Relaxed crystal structures

Cs2Li2ZrS4 (C222), relaxed in r2SCAN+rVV10:
{"group": "C222", "cell": {"a": 6.099, "b": 13.688, "c": 6.093}, "sites": [["Cs", "4k", 0.25, 0.25, 0.2724], ["Li", "2a", 0, 0, 0], ["Li", "2c", 0.5, 0, 0.5], ["Zr", "2b", 0, 0.5, 0], ["S", "8l", 0.2333, 0.4046, 0.7678]]}

Sr4ZrN4 (P-1), relaxed in r2SCAN+rVV10:
{"group": "P-1", "cell": {"a": 6.463, "b": 6.452, "c": 9.631, "alpha": 79.46, "beta": 71.6, "gamma": 67.55}, "sites": [["Sr", "2i", 0.0189, 0.2708, 0.429], ["Sr", "2i", 0.0879, 0.761, 0.1776], ["Sr", "2i", 0.2632, 0.2535, 0.0208], ["Sr", "2i", 0.4564, 0.2305, 0.6086], ["Zr", "2i", 0.3495, 0.7142, 0.759], ["N", "2i", 0.1399, 0.5148, 0.8047], ["N", "2i", 0.205, 0.9706, 0.6142], ["N", "2i", 0.3214, 0.4846, 0.3681], ["N", "2i", 0.3363, 0.8757, 0.9328]]}

Li4ZrO4 (Cmcm), relaxed in r2SCAN+rVV10:
{"group": "Cmcm", "cell": {"a": 8.137, "b": 7.239, "c": 6.39}, "sites": [["Li", "8e", 0.156, 0, 0], ["Li", "8g", 0.1428, 0.2546, 0.25], ["Zr", "4c", 0, 0.651, 0.25], ["O", "8f", 0, 0.205, 0.0118], ["O", "8g", 0.2121, 0.5153, 0.25]]}

K4ZrO4 (P-1), relaxed in r2SCAN+rVV10:
{"group": "P-1", "cell": {"a": 6.515, "b": 6.518, "c": 9.72, "alpha": 71.96, "beta": 79.96, "gamma": 67.03}, "sites": [["K", "2i", 0.2216, 0.4606, 0.1157], ["K", "2i", 0.2387, 0.2587, 0.5252], ["K", "2i", 0.2632, 0.9091, 0.3277], ["K", "2i", 0.2743, 0.0137, 0.9406], ["Zr", "2i", 0.2809, 0.6538, 0.7445], ["O", "2i", 0.0356, 0.7929, 0.8764], ["O", "2i", 0.1433, 0.6572, 0.578], ["O", "2i", 0.462, 0.3409, 0.8569], ["O", "2i", 0.4699, 0.8448, 0.6931]]}

Ca4ZrN4 (P-1), relaxed in r2SCAN+rVV10:
{"group": "P-1", "cell": {"a": 6.101, "b": 6.103, "c": 9.26, "alpha": 84.6, "beta": 70.76, "gamma": 68.46}, "sites": [["Ca", "2i", 0.0393, 0.2471, 0.4043], ["Ca", "2i", 0.2624, 0.2443, 0.9932], ["Ca", "2i", 0.3133, 0.73, 0.8049], ["Ca", "2i", 0.4502, 0.263, 0.5748], ["Zr", "2i", 0.1075, 0.7198, 0.2349], ["N", "2i", 0.0764, 0.4889, 0.8019], ["N", "2i", 0.1858, 0.0139, 0.615], ["N", "2i", 0.303, 0.5132, 0.3796], ["N", "2i", 0.3103, 0.8445, 0.0433]]}

Ba4ZrN4 (P-1), relaxed in r2SCAN+rVV10:
{"group": "P-1", "cell": {"a": 6.819, "b": 6.812, "c": 9.964, "alpha": 71.69, "beta": 78.17, "gamma": 65.65}, "sites": [["Ba", "2i", 0.2118, 0.4823, 0.1202], ["Ba", "2i", 0.2413, 0.9179, 0.3372], ["Ba", "2i", 0.2408, 0.2591, 0.538], ["Ba", "2i", 0.2843, 0.009, 0.9366], ["Zr", "2i", 0.2812, 0.6587, 0.7417], ["N", "2i", 0.0342, 0.834, 0.8705], ["N", "2i", 0.1135, 0.6768, 0.5793], ["N", "2i", 0.4484, 0.3475, 0.8765], ["N", "2i", 0.4922, 0.8305, 0.6851]]}
